Relaxed structures from a DFT study of these cases:
- RuO4 adsorbed on a full inhibitor layer of 1,2,4-triazole (bound by triazole + OH* → C2H2N3* + H2O; 3.4 per nm²) on amorphous SiO2 with 4.1 OH per nm²
- the reaction [C2HN3]H* + RuO4 → [C2HN3]ORuO2(OH)* at a full inhibitor layer of 1,2,4-triazole (bound by triazole + OH* → C2H2N3* + H2O; 3.4 per nm²) on amorphous SiO2 with 4.1 OH per nm²
- the reaction O-H* + RuO4 → O-RuO3(OH)* at a full inhibitor layer of 1,2,4-triazole (bound by triazole + OH* → C2H2N3* + H2O; 3.4 per nm²) on amorphous SiO2 with 4.1 OH per nm²
- RuO4 adsorbed on a full inhibitor layer of 1,2,4-triazole (bound by triazole + OH* → C2H2N3* + H2O; 3.4 per nm²), less one molecule per cell, on amorphous SiO2 with 4.1 OH per nm²
- the reaction [C2HN3]H* + RuO4 → [C2HN3]ORuO2(OH)* at a full inhibitor layer of 1,2,4-triazole (bound by triazole + OH* → C2H2N3* + H2O; 3.4 per nm²), less one molecule per cell, on amorphous SiO2 with 4.1 OH per nm²
- the reaction O-H* + RuO4 → O-RuO3(OH)* at a full inhibitor layer of 1,2,4-triazole (bound by triazole + OH* → C2H2N3* + H2O; 3.4 per nm²), less one molecule per cell, on amorphous SiO2 with 4.1 OH per nm²

They can include metastable forms and reference structures, such as a clean host or a free molecule. Learned potentials proposed many of the starting structures, and made any amorphous part.

A slab (C8H16N12O60RuSi29), relaxed in r2SCAN+rVV10 with the first 34 atoms held:
126
Lattice="12.0481 0 0 -0.1842 12.0409 0 0 0 25" pbc="T T F"
H 6.495 8.504 6
H 1.397 2.37 6.221
H 5.891 4.253 6.189
H 11.44 11.547 6.236
O 0.269 11.591 6.618
O 0.771 2.226 6.933
O 8.161 3.645 7.092
H 10.633 4.226 7.212
Si 6.606 3.958 7.436
Si 6.571 8.685 7.449
Si 0.771 0.764 7.654
O 7.192 10.182 7.744
H 2.94 4.14 7.884
Si 9.444 3.98 8.027
O 5.941 2.668 8.148
O 7.549 7.546 8.092
O 5.076 8.57 8.086
O 2.237 0.405 8.21
O 6.488 5.182 8.481
O 9.145 0.083 8.704
O 11.695 0.874 8.784
O 9.067 5.368 8.81
O 3.884 10.753 8.875
O 9.703 2.679 8.951
Si 7.654 6.183 8.968
Si 7.948 10.878 9.001
Si 3.326 0.06 9.347
Si 10.2 1.178 9.301
Si 4.285 9.267 9.312
O 8.806 9.659 9.647
O 2.968 8.441 9.835
O 6.863 11.426 10.101
O 5.329 9.28 10.562
O 2.308 11.819 10.685
Si 3.01 4.301 9.331
O 3.003 5.896 9.48
O 4.472 1.163 9.661
Si 5.358 2.517 9.659
O 4.378 3.746 9.988
O 1.796 3.603 10.147
O 7.305 6.455 10.516
Si 2.847 7.029 10.587
O 6.544 2.627 10.769
O 10.346 1.107 10.904
Si 9.202 9.452 11.208
O 1.412 6.806 11.317
O 10.695 9.977 11.439
O 11.735 3.306 11.557
O 4.124 7.044 11.599
Si 1.305 3.328 11.669
O 9.011 7.945 11.738
Si 7.127 11.48 11.714
O 9.047 3.164 11.782
Si 10.472 2.372 11.925
Si 4.979 8.4 11.922
Si 7.599 2.454 11.981
Si 7.674 7.047 11.968
Si 1.991 0.305 12.124
O 7.93 0.873 12.071
O 8.192 10.349 12.091
O 1.959 1.934 12.205
O 0.308 11.822 12.3
O 6.417 7.951 12.509
O 1.74 4.58 12.641
Si 11.417 10.606 12.738
Si 1.203 6.115 12.776
O 5.93 11.269 12.8
O 4.021 9.283 12.882
O 7.977 5.887 13.025
O 2.751 11.64 13.233
O 0.261 9.372 13.285
O 10.809 1.804 13.395
O 11.746 6.067 13.401
O 7.021 2.831 13.454
O 1.927 7.196 13.769
O 10.302 11.239 13.752
Si 3.355 10.316 13.94
Si 1.138 8.523 14.343
Si 10.263 0.676 14.402
Si 5.916 11.395 14.434
Si 8.511 5.631 14.541
O 9.136 4.138 14.573
O 8.788 1.175 14.801
Si 7.407 1.995 14.804
H 6.281 8.442 14.786
O 6.247 0.86 14.918
Si 11.285 6.554 14.893
O 9.704 6.716 14.873
O 2.276 9.533 14.865
O 4.517 10.801 14.945
O 4.603 7.096 14.976
N 7.105 10.366 15.236
H 9.842 3.973 15.254
O 0.032 7.897 15.364
C 6.968 9.028 15.371
O 7.338 5.895 15.614
N 0.421 0.186 15.819
N 11.16 0.599 15.891
N 11.771 5.42 16.144
H 7.492 6.714 16.138
N 8.055 10.786 16.14
N 11.289 4.139 16.23
N 7.174 2.871 16.289
N 7.771 8.555 16.298
H 5.047 3.111 16.35
O 3.503 5.06 16.472
Ru 4.081 6.64 16.514
C 8.421 9.671 16.732
C 5.998 3.274 16.832
O 2.83 7.664 16.998
C 0.527 11.972 17.08
C 10.757 0.53 17.182
N 8.185 3.199 17.155
C 0.455 5.661 17.262
C 11.778 3.707 17.378
H 0.922 6.614 17.449
H 1.508 11.633 17.377
H 9.757 0.798 17.487
H 9.177 9.66 17.502
O 5.345 6.768 17.607
H 11.576 2.718 17.751
N 11.74 0.126 17.959
N 6.189 3.858 17.991
N 0.487 4.608 18.047
C 7.539 3.785 18.142
H 8.059 4.167 19.006

A slab (C8H16N12O60RuSi29), relaxed in r2SCAN+rVV10 with the first 34 atoms held:
126
Lattice="12.0481 0 0 -0.1842 12.0409 0 0 0 25" pbc="T T F"
H 6.495 8.504 6
H 1.397 2.37 6.221
H 5.891 4.253 6.189
H 11.44 11.547 6.236
O 0.269 11.591 6.618
O 0.771 2.226 6.933
O 8.161 3.645 7.092
H 10.633 4.226 7.212
Si 6.606 3.958 7.436
Si 6.571 8.685 7.449
Si 0.771 0.764 7.654
O 7.192 10.182 7.744
H 2.94 4.14 7.884
Si 9.444 3.98 8.027
O 5.941 2.668 8.148
O 7.549 7.546 8.092
O 5.076 8.57 8.086
O 2.237 0.405 8.21
O 6.488 5.182 8.481
O 9.145 0.083 8.704
O 11.695 0.874 8.784
O 9.067 5.368 8.81
O 3.884 10.753 8.875
O 9.703 2.679 8.951
Si 7.654 6.183 8.968
Si 7.948 10.878 9.001
Si 3.326 0.06 9.347
Si 10.2 1.178 9.301
Si 4.285 9.267 9.312
O 8.806 9.659 9.647
O 2.968 8.441 9.835
O 6.863 11.426 10.101
O 5.329 9.28 10.562
O 2.308 11.819 10.685
Si 3.012 4.302 9.332
O 3.026 5.897 9.479
O 4.474 1.159 9.659
Si 5.358 2.512 9.657
O 4.375 3.738 9.992
O 1.791 3.617 10.151
O 7.301 6.463 10.515
Si 2.854 7.029 10.586
O 6.548 2.615 10.762
O 10.335 1.1 10.904
Si 9.198 9.451 11.208
O 1.413 6.797 11.3
O 10.695 9.972 11.422
O 11.733 3.282 11.57
O 4.125 7.052 11.606
Si 1.302 3.329 11.672
O 9.009 7.945 11.741
Si 7.122 11.477 11.714
O 9.046 3.159 11.783
Si 10.464 2.356 11.936
Si 4.986 8.405 11.931
Si 7.599 2.448 11.977
Si 7.673 7.045 11.971
Si 1.979 0.313 12.113
O 7.928 0.866 12.091
O 8.185 10.345 12.092
O 1.974 1.942 12.205
O 0.285 11.858 12.254
O 6.419 7.946 12.527
O 1.719 4.582 12.648
Si 11.422 10.625 12.706
Si 1.187 6.12 12.762
O 5.909 11.272 12.783
O 4.028 9.275 12.909
O 7.996 5.871 13.007
O 0.3 9.411 13.245
O 2.703 11.62 13.231
O 10.769 1.792 13.413
O 7.013 2.833 13.444
O 11.719 6.09 13.365
O 10.308 11.247 13.713
O 1.912 7.2 13.753
Si 3.324 10.311 13.944
Si 1.126 8.53 14.316
Si 10.23 0.649 14.415
Si 5.877 11.379 14.417
Si 8.488 5.624 14.541
O 9.118 4.133 14.615
Si 7.393 2 14.794
O 6.266 0.836 14.899
O 8.79 1.216 14.877
Si 11.266 6.563 14.865
O 9.683 6.706 14.888
O 2.273 9.506 14.885
O 4.465 10.844 14.944
N 6.967 10.271 15.238
H 9.814 3.997 15.314
O -0.006 7.924 15.318
O 7.285 5.879 15.571
H 5.642 8.622 15.612
N 8.28 10.5 15.553
C 6.626 9.05 15.716
N 0.36 0.019 15.842
N 11.139 0.54 15.895
H 5.022 3.521 15.883
N 11.806 5.443 16.103
H 7.381 6.707 16.098
N 7.055 2.937 16.226
C 8.637 9.405 16.184
N 11.242 4.209 16.318
N 7.647 8.48 16.313
C 5.885 3.53 16.53
H 9.637 9.269 16.569
O 3.631 5.247 16.825
C 0.669 5.658 17.086
C 0.48 11.912 17.117
C 10.768 0.64 17.194
N 7.946 3.163 17.245
H 1.241 6.57 17.163
C 11.859 3.781 17.404
H 1.437 11.523 17.43
H 9.804 1.027 17.491
N 5.964 4.133 17.693
H 11.639 2.826 17.852
N 0.731 4.638 17.91
N 11.735 0.237 17.99
C 7.241 3.883 18.09
O 5.624 6.832 18.063
Ru 4.176 5.981 18.253
O 3.02 7.182 18.543
H 7.653 4.238 19.022
O 4.145 4.998 19.617

A slab (C8H16N12O60RuSi29), relaxed in r2SCAN+rVV10 with the first 34 atoms held:
126
Lattice="12.0481 0 0 -0.1842 12.0409 0 0 0 25" pbc="T T F"
H 6.495 8.504 6
H 1.397 2.37 6.221
H 5.891 4.253 6.189
H 11.44 11.547 6.236
O 0.269 11.591 6.618
O 0.771 2.226 6.933
O 8.161 3.645 7.092
H 10.633 4.226 7.212
Si 6.606 3.958 7.436
Si 6.571 8.685 7.449
Si 0.771 0.764 7.654
O 7.192 10.182 7.744
H 2.94 4.14 7.884
Si 9.444 3.98 8.027
O 5.941 2.668 8.148
O 7.549 7.546 8.092
O 5.076 8.57 8.086
O 2.237 0.405 8.21
O 6.488 5.182 8.481
O 9.145 0.083 8.704
O 11.695 0.874 8.784
O 9.067 5.368 8.81
O 3.884 10.753 8.875
O 9.703 2.679 8.951
Si 7.654 6.183 8.968
Si 7.948 10.878 9.001
Si 3.326 0.06 9.347
Si 10.2 1.178 9.301
Si 4.285 9.267 9.312
O 8.806 9.659 9.647
O 2.968 8.441 9.835
O 6.863 11.426 10.101
O 5.329 9.28 10.562
O 2.308 11.819 10.685
Si 3.01 4.305 9.331
O 3.033 5.9 9.474
O 4.474 1.159 9.66
Si 5.356 2.516 9.656
O 4.371 3.739 9.99
O 1.789 3.625 10.153
O 7.306 6.455 10.517
Si 2.862 7.028 10.585
O 6.545 2.636 10.758
O 10.334 1.1 10.906
Si 9.21 9.457 11.205
O 1.418 6.799 11.293
O 10.703 9.979 11.437
O 11.733 3.285 11.565
O 4.131 7.051 11.607
Si 1.302 3.331 11.673
O 9.008 7.952 11.743
Si 7.127 11.477 11.715
O 9.045 3.172 11.761
Si 10.458 2.369 11.922
Si 4.973 8.417 11.932
Si 7.595 2.467 11.972
Si 7.668 7.056 11.963
Si 1.988 0.309 12.123
O 7.902 0.881 12.078
O 8.211 10.363 12.088
O 1.97 1.941 12.201
O 0.291 11.854 12.296
O 6.421 7.971 12.51
O 1.709 4.586 12.653
Si 11.415 10.624 12.736
Si 1.186 6.129 12.754
O 5.941 11.215 12.799
O 3.985 9.301 12.857
O 7.962 5.907 13.037
O 2.719 11.633 13.248
O 11.712 6.127 13.338
O 0.275 9.403 13.28
O 10.744 1.82 13.412
O 7.043 2.874 13.44
O 10.287 11.247 13.746
O 1.922 7.199 13.75
Si 3.34 10.309 13.952
Si 1.134 8.525 14.33
Si 10.204 0.675 14.401
H 7.598 8.717 14.415
Si 5.879 11.424 14.422
Si 8.466 5.646 14.562
O 9.059 4.146 14.657
O 5.322 5.151 14.655
O 6.121 0.93 14.795
O 8.708 1.119 14.806
Si 7.346 1.993 14.78
Si 11.277 6.559 14.859
O 9.695 6.686 14.895
O 2.275 9.512 14.886
O 4.501 10.805 14.946
O 5.054 7.771 15.04
H 9.777 4.009 15.336
O 0.024 7.897 15.34
C 7.645 9.336 15.295
N 7.144 10.593 15.319
O 7.346 6.057 15.646
N 0.303 0.124 15.896
N 11.057 0.587 15.914
Ru 5.391 6.343 15.864
N 11.869 5.379 16.017
N 11.28 4.159 16.222
N 7.104 2.822 16.295
H 4.967 2.985 16.396
N 8.173 9.009 16.458
N 7.342 11.105 16.588
C 0.904 5.458 16.834
O 4.06 5.965 16.817
C 5.923 3.196 16.853
H 1.539 6.328 16.877
N 8.115 3.193 17.141
C -0.004 3.605 17.145
C 10.62 0.596 17.199
H 7.136 7.24 17.23
C 7.959 10.125 17.208
C 0.367 11.956 17.173
O 6.196 7.06 17.429
H 9.629 0.929 17.467
N 1.042 4.364 17.547
H 1.326 11.593 17.51
H 11.835 2.631 17.557
N 11.567 0.189 18.016
N 6.115 3.813 17.997
C 7.469 3.778 18.129
H 8.274 10.214 18.236
H 7.99 4.189 18.98

A slab (C8H16N12O60RuSi29), relaxed in r2SCAN+rVV10 with the first 34 atoms held:
126
Lattice="12.0481 0 0 -0.1842 12.0409 0 0 0 25" pbc="T T F"
H 6.495 8.504 6
H 1.397 2.37 6.221
H 5.891 4.253 6.189
H 11.44 11.547 6.236
O 0.269 11.591 6.618
O 0.771 2.226 6.933
O 8.161 3.645 7.092
H 10.633 4.226 7.212
Si 6.606 3.958 7.436
Si 6.571 8.685 7.449
Si 0.771 0.764 7.654
O 7.192 10.182 7.744
H 2.94 4.14 7.884
Si 9.444 3.98 8.027
O 5.941 2.668 8.148
O 7.549 7.546 8.092
O 5.076 8.57 8.086
O 2.237 0.405 8.21
O 6.488 5.182 8.481
O 9.145 0.083 8.704
O 11.695 0.874 8.784
O 9.067 5.368 8.81
O 3.884 10.753 8.875
O 9.703 2.679 8.951
Si 7.654 6.183 8.968
Si 7.948 10.878 9.001
Si 3.326 0.06 9.347
Si 10.2 1.178 9.301
Si 4.285 9.267 9.312
O 8.806 9.659 9.647
O 2.968 8.441 9.835
O 6.863 11.426 10.101
O 5.329 9.28 10.562
O 2.308 11.819 10.685
Si 3.017 4.295 9.328
O 3.081 5.891 9.439
O 4.479 1.151 9.659
Si 5.362 2.506 9.66
O 4.368 3.72 9.999
O 1.782 3.634 10.153
O 7.341 6.434 10.534
Si 2.872 7.015 10.546
O 6.545 2.616 10.769
O 10.331 1.088 10.903
O 1.393 6.77 11.172
Si 9.199 9.462 11.207
O 10.698 9.984 11.406
O 11.716 3.259 11.581
O 4.12 7.043 11.59
Si 1.283 3.33 11.668
O 9.03 7.956 11.743
Si 7.118 11.487 11.715
O 9.035 3.156 11.797
Si 10.443 2.334 11.944
Si 4.991 8.387 11.927
Si 7.584 2.448 11.997
Si 7.707 7.044 11.985
Si 1.977 0.309 12.115
O 7.941 0.872 12.074
O 8.167 10.34 12.089
O 1.962 1.944 12.21
O 0.284 11.852 12.283
O 6.432 7.93 12.508
O 1.661 4.609 12.631
Si 1.126 6.155 12.642
Si 11.406 10.617 12.71
O 5.907 11.332 12.796
O 4.047 9.292 12.884
O 8.087 5.929 13.074
O 11.644 6.194 13.21
O 2.699 11.617 13.238
O 0.25 9.404 13.286
O 10.736 1.748 13.418
O 6.974 2.826 13.455
O 1.873 7.225 13.62
O 10.252 11.206 13.688
Si 3.338 10.301 13.935
Si 1.121 8.511 14.305
Si 10.16 0.592 14.398
Si 5.868 11.452 14.43
O 9.002 3.969 14.578
Si 8.519 5.52 14.588
O 4.598 6.89 14.584
O 8.718 1.153 14.809
Si 7.373 2.043 14.838
Si 11.398 6.443 14.816
O 2.287 9.474 14.861
O 4.472 10.848 14.939
O 6.2 0.905 14.95
H 9.864 3.814 15.024
O 4.47 4.064 15.147
O 9.832 6.383 15.099
H 3.574 3.648 15.244
H 5.717 8.622 15.247
N 7.001 10.337 15.21
H 0.648 2.012 15.318
O 0.042 7.825 15.325
N 11.76 3.895 15.372
C 0.731 3.074 15.47
C 6.668 9.061 15.499
N 0.264 5.148 15.614
O 7.286 5.817 15.599
N 8.284 10.55 15.646
N 1.908 3.665 15.766
C 1.608 4.95 15.834
Ru 4.38 5.793 15.844
N 0.042 11.816 15.823
N 11.087 0.473 15.872
H 7.41 6.719 16.013
O 2.444 5.926 16.087
N 7.66 8.437 16.096
C 8.629 9.392 16.162
N 7.233 2.78 16.421
H 9.603 9.228 16.596
H 5.187 2.443 16.953
C 0.51 11.961 17.049
C 10.939 0.979 17.12
N 8.327 3.216 17.134
C 6.164 2.772 17.264
H 1.448 11.518 17.349
H 10.088 1.586 17.396
O 4.923 5.787 17.42
N 11.957 0.646 17.886
C 7.823 3.451 18.326
N 6.494 3.199 18.459
H 8.439 3.817 19.134
